Relaxed structures from a DFT study of the reaction O-SiH(NMe2)2* + NH2 → O-Si(NMe2)2* + NH3 (hydrogen abstraction by a radical; following O-H* + SiH(NMe2)3 → O-SiH(NMe2)2* + HNMe2; the grafted Si is bonded to one O of the surface) on α-cristobalite SiO2(101) with 4.9 single silanols per nm²

They can include metastable forms, forms that only their symmetry keeps from distorting, and reference structures, such as a clean host or a free molecule. Many lattices were held, and may come from another functional. Learned potentials proposed many of the starting structures, and made any amorphous part.

A slab (4 C, 28 H, 2 N, 64 O and 33 Si atoms), relaxed in r2SCAN+rVV10 with the first 40 atoms held:
131
Lattice="12.8567 0 0 -2.0524 12.6918 0 0 0 25" pbc="T T F"
H 7.08 2.814 6
H 3.353 5.987 6
H -0.375 9.16 6
H 8.755 12.333 6
H 1.73 0.184 6.474
H 10.859 3.357 6.474
H 7.132 6.53 6.474
H 3.405 9.703 6.474
O 5.86 1.102 7.332
O 2.133 4.275 7.332
O 11.262 7.448 7.332
O 7.535 10.621 7.332
Si 6.589 2.542 7.355
Si 2.862 5.715 7.355
Si -0.866 8.888 7.355
Si 8.264 12.061 7.355
Si 2.254 0.295 7.843
O 9.267 0.518 7.774
Si 11.383 3.467 7.843
O 5.539 3.691 7.774
Si 7.656 6.64 7.843
O 1.812 6.864 7.774
Si 3.929 9.813 7.843
O 10.941 10.037 7.774
O 0 2.816 7.898
O 9.129 5.989 7.898
O 5.402 9.162 7.898
O 1.675 12.335 7.898
Si 5.232 0.017 8.345
O 2.383 1.84 8.29
Si 1.505 3.19 8.345
O 11.512 5.013 8.29
Si 10.634 6.363 8.345
O 7.785 8.186 8.29
Si 6.907 9.536 8.345
O 4.058 11.358 8.29
O 7.806 2.577 8.414
O 4.078 5.75 8.414
O 0.351 8.923 8.414
O 9.481 12.096 8.414
Si 10.775 11.238 8.847
Si 9.109 1.721 8.853
O 10.409 2.679 8.865
Si 5.377 4.891 8.86
O 6.682 5.845 8.866
Si 1.65 8.065 8.854
O 2.955 9.019 8.867
O -0.773 12.186 8.869
O 5.24 0.647 9.84
O 1.525 3.852 9.809
O 10.671 7.004 9.824
O 6.953 10.162 9.827
O 10.514 10.656 10.33
O 8.945 1.152 10.356
O 5.179 4.33 10.366
O 1.449 7.5 10.357
O 0.137 2.128 11.22
O 9.21 5.318 11.209
O 5.495 8.474 11.225
O 1.773 11.64 11.221
Si 4.611 0.369 11.305
Si 0.882 3.569 11.254
Si 9.993 6.735 11.256
Si 6.277 9.896 11.26
O -0.17 4.745 11.608
O 8.968 7.933 11.595
O 5.258 11.103 11.577
O 3.587 1.55 11.715
Si 11.035 10.833 11.849
Si 9.42 1.358 11.893
Si 5.652 4.51 11.909
Si 1.918 7.687 11.896
O -0.352 10.178 11.981
O 7.137 3.92 12.129
O 3.397 7.09 12.127
O 10.9 0.769 12.153
O -1.663 12.39 12.25
O 9.517 2.923 12.288
O 2.065 3.622 12.344
O 5.758 6.074 12.319
O 2.018 9.243 12.321
Si 1.167 10.614 12.316
O 5.782 0.344 12.422
Si 12.46 1.107 12.372
Si 8.682 4.3 12.364
O 11.146 6.745 12.394
Si 4.941 7.464 12.375
O 7.427 9.91 12.4
Si -0.392 5.876 12.747
O 8.368 0.56 12.819
Si 3.334 2.723 12.814
O 0.878 6.874 12.836
Si 8.747 9.047 12.752
O 10.016 10.049 12.836
Si 5.082 12.208 12.755
O 4.633 3.696 12.865
O 1.278 11.358 13.743
O -0.123 1.798 13.824
O 8.904 5.028 13.813
O 5.133 8.2 13.824
H 0.816 1.871 14.078
O 2.854 2.157 14.243
H 9.807 4.975 14.159
O -0.737 5.164 14.173
H 8.692 7.377 14.237
H 6.034 8.187 14.177
O 8.432 8.305 14.168
H 4.904 10.491 14.16
O 4.964 11.455 14.186
H -0.384 4.277 14.315
H 3.133 1.339 14.77
H -0.982 11.805 14.973
Si 0.434 11.432 15.144
H 3.158 12.303 15.347
H 1.571 8.174 15.444
H 2.528 9.659 15.551
N 3.241 0.108 15.927
H -0.859 8.279 15.851
N 0.468 9.916 15.902
C 1.683 9.122 15.99
C 4.681 0.036 16.199
H 11.251 9.84 16.231
H 5.072 1.044 16.378
C -0.715 9.228 16.386
H 1.44 0.715 16.839
H 1.933 8.885 17.033
C 2.508 0.665 17.065
H 2.844 12.12 17.089
H 2.861 1.681 17.267
H -0.636 9.001 17.458
H 2.645 0.066 17.977

A slab (4 C, 28 H, 2 N, 64 O and 33 Si atoms), relaxed in r2SCAN+rVV10 with the first 40 atoms held:
131
Lattice="12.8567 0 0 -2.0524 12.6918 0 0 0 25" pbc="T T F"
H 7.08 2.814 6
H 3.353 5.987 6
H -0.375 9.16 6
H 8.755 12.333 6
H 1.73 0.184 6.474
H 10.859 3.357 6.474
H 7.132 6.53 6.474
H 3.405 9.703 6.474
O 5.86 1.102 7.332
O 2.133 4.275 7.332
O 11.262 7.448 7.332
O 7.535 10.621 7.332
Si 6.589 2.542 7.355
Si 2.862 5.715 7.355
Si -0.866 8.888 7.355
Si 8.264 12.061 7.355
Si 2.254 0.295 7.843
O 9.267 0.518 7.774
Si 11.383 3.467 7.843
O 5.539 3.691 7.774
Si 7.656 6.64 7.843
O 1.812 6.864 7.774
Si 3.929 9.813 7.843
O 10.941 10.037 7.774
O 0 2.816 7.898
O 9.129 5.989 7.898
O 5.402 9.162 7.898
O 1.675 12.335 7.898
Si 5.232 0.017 8.345
O 2.383 1.84 8.29
Si 1.505 3.19 8.345
O 11.512 5.013 8.29
Si 10.634 6.363 8.345
O 7.785 8.186 8.29
Si 6.907 9.536 8.345
O 4.058 11.358 8.29
O 7.806 2.577 8.414
O 4.078 5.75 8.414
O 0.351 8.923 8.414
O 9.481 12.096 8.414
Si 10.775 11.238 8.848
Si 9.109 1.721 8.853
O 10.409 2.679 8.865
Si 5.377 4.891 8.86
O 6.681 5.845 8.866
Si 1.65 8.065 8.854
O 2.954 9.02 8.867
O -0.772 12.186 8.869
O 5.237 0.646 9.84
O 1.522 3.854 9.807
O 10.672 7.004 9.823
O 6.947 10.163 9.827
O 10.514 10.664 10.334
O 8.948 1.152 10.357
O 5.18 4.328 10.365
O 1.453 7.497 10.356
O 0.144 2.126 11.226
O 9.207 5.319 11.206
O 5.487 8.481 11.228
O 1.77 11.648 11.235
Si 4.608 0.377 11.307
Si 0.88 3.572 11.252
Si 9.991 6.736 11.254
Si 6.273 9.901 11.262
O -0.177 4.745 11.603
O 8.965 7.935 11.589
O 5.257 11.109 11.585
O 3.584 1.561 11.711
Si 9.422 1.361 11.894
Si 5.652 4.513 11.908
Si 1.917 7.685 11.897
Si 11.033 10.835 11.855
O -0.354 10.18 11.981
O 7.137 3.921 12.13
O 3.396 7.091 12.137
O 10.903 0.774 12.157
O 9.518 2.927 12.286
O 2.066 3.639 12.338
O 5.76 6.077 12.311
O 2.016 9.243 12.315
Si 1.164 10.614 12.321
O -1.664 12.389 12.269
O 5.782 0.361 12.421
Si 12.463 1.11 12.38
Si 8.681 4.303 12.363
O 11.142 6.745 12.394
Si 4.942 7.466 12.378
O 7.424 9.913 12.399
Si -0.396 5.874 12.744
Si 8.743 9.045 12.749
O 8.37 0.564 12.821
Si 3.329 2.733 12.81
O 0.875 6.872 12.834
O 10.013 10.046 12.836
Si 5.077 12.218 12.757
O 4.632 3.702 12.866
O -0.119 1.806 13.83
O 8.905 5.031 13.811
O 5.145 8.195 13.829
O 1.274 11.345 13.754
H 0.822 1.889 14.075
O 2.842 2.166 14.235
H 9.809 4.978 14.155
O -0.738 5.156 14.169
H 8.691 7.374 14.233
H 6.05 8.175 14.175
O 8.418 8.299 14.161
H 4.946 10.508 14.177
O 4.937 11.474 14.192
H -0.392 4.265 14.301
H 3.098 1.333 14.755
H -0.939 11.569 15.124
H 2.745 9.679 15.168
Si 0.522 11.366 15.205
H 3.157 12.409 15.403
H 1.904 8.15 15.455
N 3.205 0.142 15.919
C 2.069 9.162 15.852
N 0.811 9.88 15.971
C 4.64 0.15 16.227
H 4.98 1.182 16.374
H -0.348 8.204 16.495
H 1.356 0.7 16.766
H 2.573 9.066 16.824
C -0.151 9.228 16.839
H -1.099 9.772 16.836
C 2.42 0.712 17.016
H 2.81 12.276 17.142
H 2.72 1.753 17.178
H 0.208 9.17 17.876
H 2.566 0.165 17.959

A slab (4 C, 28 H, 2 N, 64 O and 33 Si atoms), relaxed in r2SCAN+rVV10 with the first 40 atoms held:
131
Lattice="12.8567 0 0 -2.0524 12.6918 0 0 0 25" pbc="T T F"
H 7.08 2.814 6
H 3.353 5.987 6
H -0.375 9.16 6
H 8.755 12.333 6
H 1.73 0.184 6.474
H 10.859 3.357 6.474
H 7.132 6.53 6.474
H 3.405 9.703 6.474
O 5.86 1.102 7.332
O 2.133 4.275 7.332
O 11.262 7.448 7.332
O 7.535 10.621 7.332
Si 6.589 2.542 7.355
Si 2.862 5.715 7.355
Si -0.866 8.888 7.355
Si 8.264 12.061 7.355
Si 2.254 0.294 7.843
O 9.266 0.518 7.774
Si 11.383 3.467 7.843
O 5.539 3.691 7.774
Si 7.656 6.64 7.843
O 1.812 6.864 7.774
Si 3.929 9.813 7.843
O 10.942 10.037 7.774
O 0 2.816 7.898
O 9.129 5.989 7.898
O 5.402 9.162 7.898
O 1.675 12.335 7.898
Si 5.232 0.017 8.345
O 2.383 1.84 8.29
Si 1.505 3.19 8.345
O 11.512 5.013 8.29
Si 10.634 6.363 8.345
O 7.785 8.186 8.29
Si 6.907 9.536 8.345
O 4.058 11.358 8.29
O 7.806 2.577 8.414
O 4.078 5.75 8.414
O 0.351 8.923 8.414
O 9.48 12.096 8.414
Si 9.107 1.721 8.851
O 10.409 2.677 8.865
Si 5.377 4.89 8.855
O 6.679 5.847 8.867
Si 1.651 8.068 8.861
O 2.957 9.018 8.865
Si 10.776 11.238 8.85
O -0.774 12.19 8.868
O 5.277 0.653 9.823
O 1.532 3.828 9.826
O 10.671 7.006 9.821
O 6.91 10.153 9.838
O 5.178 4.295 10.345
O 10.53 10.672 10.342
O 8.928 1.157 10.354
O 1.454 7.542 10.379
Si 4.585 0.382 11.25
O 0.071 2.157 11.231
O 9.163 5.354 11.2
Si 9.973 6.757 11.247
O 1.759 11.651 11.192
Si 0.862 3.572 11.266
O 5.459 8.524 11.317
Si 6.255 9.935 11.296
O 3.549 1.585 11.556
O -0.151 4.785 11.601
O 8.964 7.975 11.565
O 5.263 11.167 11.621
Si 9.395 1.391 11.887
Si 5.636 4.501 11.887
Si 1.903 7.735 11.928
Si 11.041 10.862 11.865
O -0.341 10.236 12.019
O 7.12 3.916 12.137
O 10.857 0.768 12.161
O 3.368 7.11 12.173
O 9.52 2.96 12.255
O 5.729 6.068 12.253
O -1.688 12.423 12.266
O 5.725 0.412 12.398
Si 12.412 1.123 12.378
O 2.017 3.57 12.4
Si 8.661 4.323 12.355
O 11.116 6.749 12.391
Si 4.921 7.456 12.421
O 2.008 9.288 12.377
O 7.43 9.949 12.411
Si 1.175 10.678 12.362
Si 3.333 2.681 12.732
Si -0.407 5.903 12.746
Si 8.748 9.07 12.741
O 8.324 0.637 12.831
O 4.6 3.686 12.83
O 0.842 6.924 12.849
O 10.016 10.071 12.839
Si 5.029 12.296 12.758
O -0.194 1.815 13.836
O 8.891 5.042 13.806
O 1.266 11.504 13.75
O 5.121 8.05 13.919
H 3.195 0.935 14.101
H 0.724 1.786 14.149
O 3.011 1.89 14.121
H 9.799 4.997 14.142
O 8.446 8.303 14.145
O -0.752 5.165 14.16
H 8.684 7.367 14.192
H 6.025 8.244 14.201
O 4.851 11.57 14.179
H -0.414 4.269 14.279
H 1.929 11.273 14.481
H 6.941 10.629 15.103
H 3.381 9.054 15.209
H 1.642 9.193 15.545
Si 4.35 11.638 15.726
C 2.641 9.487 15.886
N 2.754 10.952 15.893
H 6.212 0.364 16.119
C 6.82 10.39 16.16
H 6.994 9.313 16.287
H 0.771 11.364 16.471
N 5.492 10.753 16.613
H 7.601 10.919 16.726
C 1.793 11.573 16.808
H 1.932 12.656 16.827
H 2.798 9.068 16.889
H 1.895 11.188 17.832
C 5.249 10.446 18.007
H 5.343 9.367 18.194
H 4.239 10.748 18.302
H 5.958 10.964 18.669

A slab (4 C, 28 H, 2 N, 64 O and 33 Si atoms), relaxed in r2SCAN+rVV10 with the first 40 atoms held:
131
Lattice="12.8567 0 0 -2.0524 12.6918 0 0 0 25" pbc="T T F"
H 7.08 2.814 6
H 3.353 5.987 6
H -0.375 9.16 6
H 8.755 12.333 6
H 1.73 0.184 6.474
H 10.859 3.357 6.474
H 7.132 6.53 6.474
H 3.405 9.703 6.474
O 5.86 1.102 7.332
O 2.133 4.275 7.332
O 11.262 7.448 7.332
O 7.535 10.621 7.332
Si 6.589 2.542 7.355
Si 2.862 5.715 7.355
Si -0.866 8.888 7.355
Si 8.264 12.061 7.355
Si 2.254 0.295 7.843
O 9.267 0.518 7.774
Si 11.383 3.467 7.843
O 5.539 3.691 7.774
Si 7.656 6.64 7.843
O 1.812 6.864 7.774
Si 3.929 9.813 7.843
O 10.941 10.037 7.774
O 0 2.816 7.898
O 9.129 5.989 7.898
O 5.402 9.162 7.898
O 1.675 12.335 7.898
Si 5.232 0.017 8.345
O 2.383 1.84 8.29
Si 1.505 3.19 8.345
O 11.512 5.013 8.29
Si 10.634 6.363 8.345
O 7.785 8.186 8.29
Si 6.907 9.536 8.345
O 4.058 11.358 8.29
O 7.806 2.577 8.414
O 4.078 5.75 8.414
O 0.351 8.923 8.414
O 9.481 12.096 8.414
Si 9.108 1.722 8.848
O 10.409 2.678 8.865
Si 5.377 4.889 8.856
O 6.68 5.846 8.867
Si 1.651 8.069 8.862
O 2.958 9.017 8.865
Si 10.777 11.238 8.851
O -0.773 12.19 8.867
O 5.283 0.655 9.821
O 1.535 3.831 9.824
O 10.662 7.001 9.825
O 6.902 10.158 9.836
O 8.929 1.15 10.347
O 5.179 4.291 10.347
O 10.532 10.673 10.344
O 1.457 7.552 10.385
Si 4.592 0.37 11.245
O 0.074 2.156 11.221
O 9.154 5.359 11.218
O 1.776 11.636 11.182
Si 0.865 3.571 11.262
Si 9.972 6.758 11.256
O 5.482 8.509 11.319
Si 6.261 9.93 11.298
O 3.549 1.569 11.548
O -0.147 4.783 11.6
O 8.971 7.977 11.587
O 5.256 11.146 11.645
Si 9.402 1.388 11.876
Si 5.634 4.487 11.89
Si 1.905 7.744 11.935
Si 11.049 10.865 11.866
O -0.334 10.241 12.016
O 10.863 0.765 12.149
O 7.119 3.902 12.146
O 9.527 2.958 12.24
O 3.372 7.121 12.176
O 5.719 6.051 12.265
O -1.679 12.427 12.264
O 5.734 0.404 12.392
Si 12.416 1.124 12.37
O 2.023 3.564 12.394
Si 8.66 4.314 12.362
O 11.12 6.743 12.397
Si 4.929 7.451 12.425
O 2.005 9.292 12.4
O 7.444 9.967 12.4
Si 1.179 10.688 12.37
Si 3.33 2.662 12.724
Si -0.401 5.899 12.748
O 8.33 0.64 12.821
O 4.604 3.658 12.833
Si 8.752 9.086 12.751
O 10.029 10.075 12.845
Si 5.041 12.293 12.765
O 0.847 6.921 12.851
O 1.257 11.544 13.738
O -0.195 1.824 13.826
O 8.888 5.004 13.826
O 5.14 8.047 13.92
H 3.142 0.896 14.058
H 0.719 1.784 14.147
O 3.003 1.86 14.108
H 9.8 4.974 14.151
O -0.739 5.155 14.16
H 6.049 8.227 14.197
O 8.416 8.343 14.161
O 4.865 11.615 14.21
H -0.415 4.251 14.264
H 8.704 7.427 14.256
H 5.96 1.583 14.529
H 1.941 11.38 14.493
H 3.404 9.25 15.048
H 1.702 9.317 15.541
C 6.181 1.838 15.566
H 6.986 2.585 15.564
C 2.716 9.642 15.799
N 2.776 11.114 15.826
Si 4.415 11.76 15.766
H 5.281 2.31 15.985
N 6.575 0.663 16.325
H 5.279 10.909 16.613
H 0.861 11.355 16.654
H 3.985 0.064 16.845
H 2.979 9.21 16.774
C 1.891 11.665 16.858
C 6.867 0.953 17.716
H 7.661 1.708 17.793
H 2.157 11.313 17.865
H 7.207 0.053 18.235
H 5.985 1.341 18.246

A slab (4 C, 30 H, 3 N, 64 O and 33 Si atoms, net moment 1 μB), relaxed in r2SCAN+rVV10 with the first 40 atoms held:
134
Lattice="12.8567 0 0 -2.0524 12.6918 0 0 0 25" pbc="T T F"
H 7.08 2.814 6
H 3.353 5.987 6
H -0.375 9.16 6
H 8.755 12.333 6
H 1.73 0.184 6.474
H 10.859 3.357 6.474
H 7.132 6.53 6.474
H 3.405 9.703 6.474
O 5.86 1.102 7.332
O 2.133 4.275 7.332
O 11.262 7.448 7.332
O 7.535 10.621 7.332
Si 6.589 2.542 7.355
Si 2.862 5.715 7.355
Si -0.866 8.888 7.355
Si 8.264 12.061 7.355
Si 2.254 0.294 7.843
O 9.266 0.518 7.774
Si 11.383 3.467 7.843
O 5.539 3.691 7.774
Si 7.656 6.64 7.843
O 1.812 6.864 7.774
Si 3.929 9.813 7.843
O 10.942 10.037 7.774
O 0 2.816 7.898
O 9.129 5.989 7.898
O 5.402 9.162 7.898
O 1.675 12.335 7.898
Si 5.232 0.017 8.345
O 2.383 1.84 8.29
Si 1.505 3.19 8.345
O 11.512 5.013 8.29
Si 10.634 6.363 8.345
O 7.785 8.186 8.29
Si 6.907 9.536 8.345
O 4.058 11.358 8.29
O 7.806 2.577 8.414
O 4.078 5.75 8.414
O 0.351 8.923 8.414
O 9.48 12.096 8.414
Si 10.779 11.239 8.848
Si 9.108 1.722 8.85
O 10.41 2.676 8.866
Si 5.377 4.892 8.86
O 6.683 5.844 8.866
Si 1.644 8.066 8.854
O 2.956 9.011 8.868
O -0.773 12.192 8.867
O 5.292 0.649 9.825
O 1.552 3.827 9.826
O 10.68 6.999 9.823
O 6.919 10.127 9.854
O 1.366 7.525 10.349
O 10.552 10.674 10.341
O 8.932 1.156 10.354
O 5.185 4.329 10.366
O 0.114 2.117 11.203
O 9.218 5.315 11.211
O 1.835 11.588 11.181
Si 4.63 0.334 11.257
Si 0.895 3.537 11.264
Si 10.015 6.727 11.259
O 5.522 8.451 11.331
Si 6.306 9.864 11.328
O 3.573 1.511 11.589
O -0.135 4.725 11.621
O 9.001 7.93 11.606
O 5.302 11.083 11.686
Si 9.423 1.364 11.883
Si 5.651 4.493 11.911
O 3.38 7.004 11.921
Si 1.915 7.662 11.866
Si 11.095 10.853 11.854
O -0.29 10.218 11.99
O 10.893 0.745 12.127
O 7.143 3.907 12.124
O 9.534 2.926 12.286
O 2.05 9.204 12.349
Si 1.239 10.605 12.336
O -1.634 12.41 12.273
O 5.78 0.364 12.395
Si 12.446 1.1 12.357
O 2.052 3.52 12.396
Si 8.685 4.298 12.361
O 5.727 6.036 12.377
O 11.173 6.719 12.389
Si 4.869 7.413 12.406
O 7.488 9.885 12.438
Si 3.364 2.631 12.74
O 8.373 0.586 12.833
O 4.636 3.626 12.834
Si -0.367 5.856 12.756
O 0.904 6.852 12.845
Si 8.83 9.045 12.771
O 10.076 10.07 12.834
Si 5.076 12.247 12.781
O 1.352 11.41 13.74
O -0.181 1.811 13.813
O 8.892 5.019 13.816
O 4.79 8.084 13.856
H 3.231 0.91 14.134
H 0.732 1.779 14.136
O 3.04 1.862 14.144
H 9.805 5.019 14.142
O -0.71 5.131 14.178
H 8.635 7.336 14.172
O 8.71 8.299 14.213
O 4.89 11.613 14.242
H -0.425 4.212 14.265
H 2.021 11.141 14.436
H 5.408 7.941 14.627
H 7.654 1.14 15.298
H 3.15 8.764 15.324
H 1.457 9.192 15.609
Si 4.509 11.204 15.757
H 7.264 8.494 15.858
N 2.827 10.765 15.92
N 6.362 8.03 16
C 2.482 9.338 15.968
H 5.283 9.975 16.106
C 7.531 1.086 16.379
H 0.898 11.475 16.363
H 6.912 1.937 16.695
C 1.922 11.57 16.742
H 2.211 12.622 16.703
H 8.523 1.204 16.839
N 4.867 12.523 16.768
H 6.236 7.906 17.006
H 2.541 8.944 16.992
H 1.924 11.244 17.791
C 4.736 12.361 18.2
H 4.335 11.372 18.445
H 6.111 0.419 18.632
H 5.709 12.459 18.704

A slab (4 C, 30 H, 3 N, 64 O and 33 Si atoms, net moment 1 μB), relaxed in r2SCAN+rVV10 with the first 40 atoms held:
134
Lattice="12.8567 0 0 -2.0524 12.6918 0 0 0 25" pbc="T T F"
H 7.08 2.814 6
H 3.353 5.987 6
H -0.375 9.16 6
H 8.755 12.333 6
H 1.73 0.184 6.474
H 10.859 3.357 6.474
H 7.132 6.53 6.474
H 3.405 9.703 6.474
O 5.86 1.102 7.332
O 2.133 4.275 7.332
O 11.262 7.448 7.332
O 7.535 10.621 7.332
Si 6.589 2.542 7.355
Si 2.862 5.715 7.355
Si -0.866 8.888 7.355
Si 8.264 12.061 7.355
Si 2.254 0.294 7.843
O 9.266 0.518 7.774
Si 11.383 3.467 7.843
O 5.539 3.691 7.774
Si 7.656 6.64 7.843
O 1.812 6.864 7.774
Si 3.929 9.813 7.843
O 10.942 10.037 7.774
O 0 2.816 7.898
O 9.129 5.989 7.898
O 5.402 9.162 7.898
O 1.675 12.335 7.898
Si 5.232 0.017 8.345
O 2.383 1.84 8.29
Si 1.505 3.19 8.345
O 11.512 5.013 8.29
Si 10.634 6.363 8.345
O 7.785 8.186 8.29
Si 6.907 9.536 8.345
O 4.058 11.358 8.29
O 7.806 2.577 8.414
O 4.078 5.75 8.414
O 0.351 8.923 8.414
O 9.48 12.096 8.414
Si 10.778 11.24 8.846
Si 9.107 1.722 8.85
O 10.41 2.676 8.866
Si 5.377 4.891 8.859
O 6.682 5.845 8.866
Si 1.645 8.067 8.857
O 2.958 9.012 8.867
O -0.772 12.191 8.868
O 5.291 0.661 9.817
O 1.553 3.829 9.825
O 10.688 6.994 9.824
O 6.903 10.116 9.863
O 10.539 10.675 10.337
O 8.932 1.153 10.354
O 5.187 4.313 10.36
O 1.382 7.54 10.361
Si 4.631 0.333 11.246
O 0.115 2.119 11.2
O 9.209 5.313 11.205
O 1.864 11.574 11.169
Si 0.897 3.538 11.262
Si 10.015 6.72 11.254
O 5.541 8.44 11.384
Si 6.315 9.854 11.35
O 3.559 1.495 11.583
O -0.131 4.728 11.62
O 9.006 7.931 11.588
O 5.309 11.063 11.74
Si -1.754 10.853 11.841
Si 9.43 1.36 11.88
Si 5.651 4.477 11.906
Si 1.919 7.674 11.885
O -0.282 10.217 11.946
O 3.381 7.011 11.956
O 10.9 0.741 12.12
O 7.144 3.888 12.127
O 9.541 2.924 12.28
Si 1.235 10.618 12.331
O -1.627 12.409 12.264
O 5.793 0.383 12.37
Si 12.452 1.097 12.352
O 2.054 3.515 12.394
Si 8.684 4.291 12.355
O 5.726 6.016 12.366
O 11.164 6.709 12.392
O 2.043 9.215 12.383
O 7.511 9.883 12.448
Si 4.875 7.399 12.451
Si 3.36 2.617 12.735
O 8.385 0.583 12.834
O 4.64 3.602 12.828
Si -0.368 5.856 12.757
O 0.894 6.86 12.849
Si 8.854 9.038 12.76
O 10.099 10.064 12.831
Si 5.075 12.26 12.795
O 1.283 11.469 13.707
O -0.177 1.805 13.81
O 8.894 5.014 13.811
O 4.785 7.986 13.925
H 3.19 0.884 14.101
H 0.735 1.77 14.136
O 3.045 1.845 14.14
H 9.808 5.007 14.135
O -0.715 5.124 14.175
H 8.681 7.312 14.152
O 8.755 8.276 14.196
H 6.462 1.711 14.343
H -0.42 4.209 14.265
O 4.83 11.681 14.281
H 1.93 11.286 14.463
H 5.476 8.274 14.616
H 3.443 9.203 15.175
C 6.441 1.972 15.4
H 5.649 2.72 15.528
H 7.343 8.825 15.525
H 1.731 9.216 15.607
H 7.4 2.437 15.663
N 6.377 8.816 15.849
Si 4.279 11.86 15.805
C 2.722 9.581 15.9
N 2.712 11.052 15.904
H 6.118 9.764 16.119
N 6.157 0.813 16.233
H 0.714 11.184 16.514
H 6.33 8.242 16.683
C 1.691 11.577 16.814
H 1.659 12.666 16.754
H 2.957 9.173 16.893
C 6.022 1.158 17.637
H 5.161 1.822 17.794
H 1.869 11.28 17.857
H 6.919 1.672 18.01
H 5.877 0.261 18.246

A slab (4 C, 27 H, 2 N, 64 O and 33 Si atoms, net moment 1 μB), relaxed in r2SCAN+rVV10 with the first 40 atoms held:
130
Lattice="12.8567 0 0 -2.0524 12.6918 0 0 0 25" pbc="T T F"
H 7.08 2.814 6
H 3.353 5.987 6
H -0.375 9.16 6
H 8.755 12.333 6
H 1.73 0.184 6.474
H 10.859 3.357 6.474
H 7.132 6.53 6.474
H 3.405 9.703 6.474
O 5.86 1.102 7.332
O 2.133 4.275 7.332
O 11.262 7.448 7.332
O 7.535 10.621 7.332
Si 6.589 2.542 7.355
Si 2.862 5.715 7.355
Si -0.866 8.888 7.355
Si 8.264 12.061 7.355
Si 2.254 0.295 7.843
O 9.267 0.518 7.774
Si 11.383 3.467 7.843
O 5.539 3.691 7.774
Si 7.656 6.64 7.843
O 1.812 6.864 7.774
Si 3.929 9.813 7.843
O 10.941 10.037 7.774
O 0 2.816 7.898
O 9.129 5.989 7.898
O 5.402 9.162 7.898
O 1.675 12.335 7.898
Si 5.232 0.017 8.345
O 2.383 1.84 8.29
Si 1.505 3.19 8.345
O 11.512 5.013 8.29
Si 10.634 6.363 8.345
O 7.785 8.186 8.29
Si 6.907 9.536 8.345
O 4.058 11.358 8.29
O 7.806 2.577 8.414
O 4.078 5.75 8.414
O 0.351 8.923 8.414
O 9.481 12.096 8.414
Si 9.096 1.716 8.855
O 10.407 2.666 8.867
Si 5.379 4.888 8.857
O 6.679 5.848 8.865
Si 1.654 8.071 8.856
O 2.955 9.026 8.866
Si 10.784 11.241 8.859
O -0.77 12.194 8.864
O 5.317 0.692 9.787
O 1.502 3.802 9.844
O 10.648 6.994 9.83
O 6.896 10.18 9.826
O 8.824 1.142 10.342
O 5.186 4.293 10.347
O 1.476 7.571 10.386
O 10.641 10.684 10.376
Si 4.579 0.528 11.186
O 1.706 11.806 11.21
O -0.022 2.232 11.32
Si 0.836 3.603 11.305
O 9.181 5.347 11.263
Si 9.969 6.764 11.274
O 5.462 8.537 11.293
Si 6.238 9.958 11.281
O 3.57 1.754 11.39
O -0.094 4.886 11.631
O 8.959 7.989 11.588
O 5.201 11.161 11.607
Si 9.329 1.333 11.87
Si 5.638 4.512 11.89
Si 1.928 7.794 11.927
Si 11.04 10.947 11.928
O 10.788 0.677 12.014
O 9.475 2.896 12.249
O 7.114 3.922 12.158
O 5.726 6.084 12.228
O 3.381 7.178 12.219
O 5.72 0.54 12.321
O 2.054 9.384 12.315
O -0.314 10.402 12.268
Si 1.239 10.758 12.332
O -1.727 12.509 12.301
Si 12.277 1.163 12.42
O 1.995 3.565 12.443
Si 8.667 4.287 12.39
O 11.121 6.797 12.409
Si 4.953 7.483 12.425
O 7.421 9.996 12.382
Si 3.337 2.7 12.694
Si 8.73 9.113 12.737
Si 4.939 12.305 12.72
O 4.59 3.719 12.845
Si -0.383 5.989 12.783
O 10.011 10.101 12.841
O 8.288 0.563 12.861
O 0.84 7.057 12.863
O 1.69 11.591 13.8
O 3.184 1.618 13.925
O 12.247 1.799 13.899
O 8.905 4.947 13.861
O 5.213 8.079 13.907
H 1.364 12.562 13.854
O 4.465 11.594 14.102
H 9.803 4.866 14.215
O -0.707 5.306 14.218
H 6.135 8.208 14.174
O 8.369 8.39 14.152
H 8.756 7.522 14.322
H 0.211 1.826 14.452
H -0.148 4.579 14.531
H 2.481 1.837 14.623
H 0.83 9.56 15.001
Si 3.089 11.441 14.954
H 6.496 1.266 15.102
H 1.826 8.11 15.218
C 1.62 9.114 15.607
N 2.825 9.924 15.602
H 5.056 2.127 15.673
C 5.749 1.307 15.895
N 5.039 0.04 16.016
H 4.124 8.382 16.205
H 4.766 10.011 16.431
C 3.859 9.403 16.493
H 1.231 9.007 16.629
H 6.266 1.532 16.835
H 3.253 0.778 16.889
C 4.05 0.047 17.086
H 1.537 11.752 17.189
H 3.513 9.405 17.536
H 4.528 0.306 18.039
